Trigonal In4BaAs2 from first principles

This crystal was built from Li4BaAs2 (R-3m; itself a constructed crystal) by replacing Li by In.

Method
Structure relaxed by r2SCAN in the program VASP. Relaxed separately: PBEsol (Quantum ESPRESSO).

Computing times, on virtual CPUs of a shared Intel Xeon server
Method | k-points | One run
r2SCAN (VASP) | 10×10×10 | not given
r2SCAN (GPAW) | 10×10×10 | 10 min on 8 CPUs
PBEsol (Quantum ESPRESSO) | 10×10×10 | not given
r2SCAN+rVV10 (VASP) | 10×10×10 | not given
HSE06 (VASP) | 6×6×6 | not given
One run is the wall time to compute the 7-atom cell from scratch, at fixed geometry with those k-points, plus any analysis of its bands, orbitals and charges, which differs between methods.

A machine-learned potential finds that this structure, once disturbed, distorts and gains at least 65 meV per atom. The density of states is a broadened average over interpolated bands, and can be 20% or more from the value at the Fermi level itself.

Properties
Property | Method and value
Formation energy (eV/atom) | r2SCAN gives −0.293, PBEsol gives −0.244
Volume per atom (Å³) | r2SCAN gives 27.95, PBEsol gives 26.69
Density of states at E_F (states/eV per atom) | r2SCAN gives 0.45, PBEsol gives 0.46

It has no band gap in r2SCAN, and the states at the Fermi level are mainly In p and As p. The machine-learned potential SevenNet-l3i5 has no result, as it relaxes the crystal to another structure.

Structure
The crystal is trigonal, R-3m (No. 166, hexagonal axes), with a = 5.260 Å, c = 24.491 Å. Its sites are In 6c (0, 0, 0.1412), 6c (0, 0, 0.4328); As 6c (0, 0, 0.2529); Ba 3a (0, 0, 0).